Relaxed surfaces of Co4Zn (I4/m)

Miller indices refer to the conventional cell with roughly a = 5.7 Å, c = 3.6 Å. A slab's termination, or an adsorbate's site, needn't be the most stable one. Unless it was free, the lattice is the bulk crystal's, which may come from another functional.

A (121) slab (24 Co and 6 Zn atoms, net moment 42.7 μB), relaxed in r2SCAN:
30
Lattice="4.3572 0 0 -2.1807 6.2879 0 0 0 24.3327" pbc="T T F"
Zn 3.643 1.23 6.797
Co 1.446 2.536 7.105
Co -0.727 3.744 7.129
Co 1.454 5.008 7.132
Co -0.695 6.229 7.11
Co 0.726 1.242 9.031
Co 2.915 2.45 9.073
Co -1.459 5.04 9.063
Co 0.706 6.283 9.064
Zn 0.729 3.753 9.163
Zn 4.351 0.005 11.134
Co 2.162 1.286 11.101
Co 2.224 3.775 11.137
Co -0.035 2.51 11.168
Co 0.004 5.019 11.165
Co 1.487 0.004 13.165
Co 3.646 1.228 13.231
Zn 1.457 2.509 13.199
Co -0.734 3.784 13.167
Co 1.404 5.027 13.195
Zn -1.459 5.05 15.169
Co 2.893 0.064 15.259
Co 0.725 1.272 15.302
Co 2.922 2.519 15.269
Co 0.729 3.762 15.269
Co -0.035 2.574 17.223
Co 2.174 3.794 17.201
Co -0.003 5.058 17.204
Co 2.182 6.266 17.228
Zn 2.165 1.284 17.536

A (231) slab (64 Co and 16 Zn atoms, net moment 113.7 μB), relaxed in r2SCAN:
80
Lattice="8.7145 0 0 -0.7297 9.0386 0 0 0 25.4504" pbc="T T F"
Zn -0.69 9.003 7.08
Co 1.489 7.599 7.487
Co 5.862 7.619 7.496
Co 3.671 6.548 7.688
Co 8.036 6.556 7.69
Co 1.469 5.286 8.004
Co 5.825 5.299 8.005
Zn 1.453 2.773 8.175
Zn 5.82 2.807 8.199
Co 3.618 4.099 8.213
Co 7.972 4.111 8.213
Co 3.692 1.618 8.815
Co 7.995 1.644 8.767
Co 5.852 0.419 8.948
Co 1.499 0.441 9.017
Co 2.937 8.301 9.23
Co 7.257 8.274 9.34
Co 0.753 7.078 9.607
Co 5.097 7.061 9.609
Zn 2.926 5.834 9.934
Zn 7.281 5.831 9.938
Co 0.733 4.541 10.159
Co 5.091 4.548 10.169
Co 2.889 3.351 10.381
Co 7.258 3.368 10.393
Co 0.699 2.167 10.712
Co 5.064 2.178 10.707
Co 2.901 0.945 10.98
Co 7.254 0.962 10.991
Zn -0.001 8.76 11.32
Zn 4.362 8.759 11.289
Co 2.196 7.522 11.609
Co 6.544 7.51 11.639
Co 0.037 6.287 11.861
Co 4.387 6.287 11.877
Co 2.141 5.063 12.163
Co 6.493 5.066 12.165
Co -0.018 3.854 12.397
Co 4.33 3.854 12.406
Zn 2.176 2.615 12.72
Zn 6.534 2.628 12.731
Co 4.38 1.39 13.045
Co 0.014 1.39 13.054
Co 2.218 0.178 13.285
Co 6.569 0.181 13.288
Co 3.594 7.995 13.573
Co 7.944 7.996 13.589
Co 1.437 6.772 13.812
Co 5.784 6.76 13.842
Zn 7.982 5.523 14.131
Zn 3.618 5.524 14.161
Co 1.456 4.282 14.46
Co 5.81 4.299 14.47
Co 3.646 3.065 14.743
Co 8.012 3.076 14.738
Co 1.452 1.876 15.058
Co 5.821 1.893 15.07
Co 3.62 0.696 15.282
Co 7.978 0.703 15.292
Zn 5.055 8.449 15.516
Zn 0.7 8.452 15.513
Co 2.884 7.222 15.841
Co 7.228 7.204 15.843
Co 0.723 6.008 16.111
Co 5.044 5.981 16.22
Co 7.212 4.803 16.433
Co 2.858 4.825 16.503
Co 5.019 3.626 16.635
Co 0.715 3.6 16.683
Co 0.738 1.133 17.237
Co 5.092 1.145 17.238
Zn 2.891 2.437 17.251
Zn 7.257 2.471 17.276
Co 2.156 8.983 17.446
Co 6.511 8.996 17.446
Co -0.056 7.726 17.76
Co 4.31 7.735 17.763
Co 2.119 6.664 17.954
Co 6.492 6.683 17.964
Zn -0.044 5.28 18.371

A (110) slab (24 Co and 6 Zn atoms, net moment 42.6 μB), relaxed in r2SCAN:
30
Lattice="4.3572 0 0 1.4552 6.4929 0 0 0 25.9539" pbc="T T F"
Zn 5.8 6.455 7.056
Co 0.669 2.254 7.987
Co 3.61 5.508 7.994
Co 2.849 1.314 8.545
Co 1.457 4.503 8.573
Co 0.757 0.339 9.4
Co 3.644 3.572 9.362
Co 1.467 2.619 10.173
Co 4.403 5.845 10.181
Zn 3.627 1.627 10.981
Zn 2.199 4.869 10.984
Co 1.438 0.649 11.807
Co 4.359 3.888 11.813
Co 2.158 2.913 12.572
Co 5.061 6.154 12.576
Co 4.38 1.957 13.382
Co 2.933 5.208 13.378
Co 2.179 0.982 14.141
Co 5.1 4.22 14.147
Zn 4.339 0.001 14.97
Zn 2.911 3.242 14.973
Co 0.714 2.251 15.781
Co 3.59 5.518 15.773
Co 2.894 1.298 16.592
Co 1.424 4.53 16.554
Co 0.724 0.367 17.381
Co 3.689 3.555 17.409
Co 1.511 2.616 17.966
Co 4.383 5.854 17.96
Zn 2.194 4.907 18.898

A (211) slab (24 Co and 6 Zn atoms, net moment 43.2 μB), relaxed in r2SCAN:
30
Lattice="4.3572 0 0 2.1807 6.2879 0 0 0 25.8781" pbc="T T F"
Co 2.881 1.507 7.219
Co 2.118 5.859 7.532
Zn 3.724 3.84 7.636
Co 0.689 1.786 8.224
Co 4.3 6.041 8.601
Co 1.504 3.995 8.977
Co 2.868 2.019 9.462
Zn 6.518 6.274 9.918
Co 3.676 4.272 10.237
Co 5.077 2.281 10.658
Co 2.182 0.238 11.108
Co 5.777 4.493 11.477
Zn 2.911 2.521 11.93
Co 4.383 0.525 12.34
Co 3.621 4.799 12.694
Co 5.097 2.743 13.184
Co 2.155 0.73 13.538
Zn 5.807 5.022 13.948
Co 2.942 3.05 14.402
Co 4.356 1.017 14.77
Co 3.642 5.261 15.22
Co 5.043 3.271 15.641
Zn 2.2 1.269 15.96
Co 5.85 5.524 16.417
Co 2.857 3.547 16.901
Co 4.419 1.502 17.277
Co 3.672 5.757 17.654
Zn 4.995 3.702 18.242
Co 2.243 1.683 18.346
Co 5.838 6.036 18.659
